Relaxed structures from a DFT study of interstitial H in amorphous In-Ga oxide (In:Ga = 3:1)

They can include metastable forms and reference structures, such as a clean host or a free molecule. Learned potentials proposed many of the starting structures, and made any amorphous part.

A periodic cell (Ga18In54O108), relaxed in r2SCAN:
180
Lattice="13.2593 0 0 0 13.2593 0 0 0 13.2593" pbc="T T T"
O 9.904 12.417 0.027
In 4.679 1.272 0.106
O 6.998 9.153 0.066
In 5.308 10.565 0.215
Ga 5.468 4.544 0.426
In 8.564 10.672 0.56
O 0.082 13.11 0.554
O 1.394 2.216 0.745
O 5.259 6.363 0.766
In 3.259 6.715 0.831
O 11.495 6.906 0.834
O 3.106 13.219 0.77
O 0.214 4.852 0.915
In 11.657 11.661 0.949
Ga 1.483 11.829 0.999
Ga 1.809 3.953 1.085
O 7.24 4.289 1.052
O 10.394 9.805 1.129
O 10.179 4.561 1.177
O 8.784 6.796 1.27
In 6.844 7.524 1.34
O 4.802 3.138 1.436
O 11.779 2.042 1.496
O 0.112 10.556 1.522
O 5.62 0.509 1.837
O 8.678 1.033 1.912
In 6.927 2.261 2.01
O 4.571 10.557 2.078
Ga 8.54 5.039 2.168
In 10.42 8.1 2.3
In 0.296 1.155 2.372
In 11.988 5.264 2.358
O 7.8 11.202 2.419
Ga 3.149 0.228 2.614
O 2.552 4.659 2.633
In 10.238 2.355 2.818
O 3.101 7.403 2.759
O 1.515 12.51 2.783
O 11.103 12.427 2.892
O 6.144 8.373 3.029
In 5.884 12.001 2.962
O 8.53 3.492 3.228
O 2.474 1.82 3.328
In 8.972 12.674 3.31
O 0.176 6.513 3.353
In 4.072 3.306 3.458
Ga 1.93 6.166 3.535
O 10.662 6.413 3.585
In 4.123 9.031 3.561
In 0.118 10.416 3.583
O 11.548 3.775 3.721
O 7.651 5.91 3.755
O 11.659 9.044 3.85
O 6.11 2.462 3.931
O 4.236 12.936 3.961
O 12.76 1.269 4.303
O 8.751 8.3 4.279
O 1.962 9.586 4.274
O 5.04 4.938 4.389
O 9.971 1.036 4.459
Ga 6.961 7.613 4.525
O 7.032 12.848 4.483
Ga 11.552 13.101 4.676
In 6.968 4.144 4.877
In 12.309 7.071 5.03
In 10.051 9.71 5.027
Ga 12.55 3.072 5.056
O 1.106 3.362 5.079
O 4.668 10.389 5.054
O 12.684 11.641 5.098
In 9.28 6.162 5.228
O 9.502 11.672 5.15
O 2.413 6.156 5.292
O 5.143 7.734 5.287
Ga 2.203 1.927 5.415
In 5.837 1.096 5.512
O 4.022 2.36 5.499
Ga 4.263 6.135 5.509
In 3.333 11.93 5.519
O 1.96 0.218 5.953
O 8.767 4.105 6.017
Ga 1.662 9.097 6.029
O 12.8 5.23 6.09
In 9.443 2.064 6.167
O 13.203 8.534 6.222
O 7.467 6.761 6.292
In 7.704 11.949 6.28
O 11.41 2.89 6.51
O 10.73 6.893 6.455
O 11.478 0.127 6.691
O 7.69 0.808 6.729
In 1.462 4.772 6.702
O 4.95 12.791 6.652
O 6.365 3.225 6.823
In 5.155 9.338 6.798
O 1.922 10.877 6.784
In 0.374 12.47 6.824
O 7.199 10.002 6.874
O 3.037 8.482 7.135
O 10.341 9.797 7.054
O 4.17 5.417 7.193
O 2.233 2.892 7.381
In 4.361 3.364 7.392
In 11.34 5.024 7.559
In 10.817 11.786 7.878
In 11.978 8.87 8.033
Ga 7.113 6.93 8.084
O 8.772 11.945 8.232
O 9.479 2.062 8.321
In 7.858 3.743 8.259
O 5.491 7.862 8.342
O 12.78 11.164 8.268
In 11.698 1.667 8.354
O 1.603 5.878 8.433
Ga 4.64 12.464 8.409
O 0.335 0.614 8.55
In 8.609 9.773 8.515
O 4.455 10.56 8.496
O 9.52 4.939 8.572
In 3.433 6.862 8.572
In 2.29 9.983 8.704
O 12.24 3.615 8.92
O 0.588 8.732 8.911
In 8.065 0.659 8.955
O 4.26 2.105 9.005
In 2.159 1.537 9.087
O 6.796 5.404 9.085
O 11.676 6.769 9.07
O 8.421 7.748 9.189
O 3.064 12.844 9.235
O 6.143 13.079 9.254
O 10.614 9.851 9.559
O 11.201 13.098 9.657
In 0.394 6.907 9.764
O 7.059 2.456 9.998
In 9.851 6.231 10.101
In 5.13 9.126 10.094
O 7.079 10.075 10.078
In 13.193 12.246 10.14
O 4.08 5.647 10.165
O 3.084 8.483 10.153
O 1.579 10.877 10.449
Ga 5.304 1.742 10.461
O 1.628 2.943 10.514
Ga 5.846 5.838 10.628
In 13.038 3.899 10.748
O 8.36 13.119 10.934
In 6.544 11.954 10.994
In 3.036 4.232 11.203
O 0.988 5.562 11.248
O 6.137 7.561 11.18
In 10.145 12.057 11.158
O 1.335 0.214 11.283
In 7.966 8.556 11.381
In 3.062 12.226 11.371
O 4.904 0.127 11.521
In 11.189 9.275 11.544
O 4.734 10.679 11.508
O 12.996 8.213 11.566
O 8.829 5.297 11.747
O 12.51 2.189 11.84
O 4.243 2.594 11.759
O 9.897 7.591 11.774
In 1.643 9.254 11.819
O 9.225 10.218 11.822
O 12.035 11.243 11.817
In 7.796 3.475 11.932
O 5.998 4.578 11.914
O 11.554 5.048 11.991
O 9.436 2.275 12.337
Ga 0.614 1.237 12.607
In 13.22 6.512 12.892
O 6.776 1.892 13.013
Ga 10.06 6.031 13.046
O 2.417 10.851 12.996
In 8.387 0.581 13.072
In 11.135 3.124 13.081
O 6.927 11.916 13.068
O 3.059 4.804 13.228
O 1.77 7.698 13.191
